Relaxed surfaces of CuS3Er4 (Pm-3m)

Miller indices refer to the conventional cell with roughly a = 5.5 Å. A slab's termination, or an adsorbate's site, needn't be the most stable one. Unless it was free, the lattice is the bulk crystal's, which may come from another functional.

A (100) slab (3 Cu, 12 Er and 9 S atoms), relaxed in r2SCAN with the first 8 atoms held:
24
Lattice="5.4963 0 0 0 5.4963 0 0 0 29.0207" pbc="T T F"
Cu 0 0 13.136
Er 2.748 0 13.136
Er 0 2.748 13.136
S 2.748 2.748 13.136
Er 0 0 15.884
S 2.748 0 15.884
S 0 2.748 15.884
Er 2.748 2.748 15.884
Cu 0 0 7.638
S 2.748 2.748 7.571
Er 2.748 0 7.744
Er 0 2.748 7.744
Er 0 0 10.372
S 2.748 0 10.408
S 0 2.748 10.408
Er 2.748 2.748 10.383
Cu 0 0 18.645
S 2.748 2.748 18.586
Er 2.748 0 18.66
Er 0 2.748 18.66
Er 0 0 21.243
Er 2.748 2.748 21.168
S 2.748 0 21.586
S 0 2.748 21.586
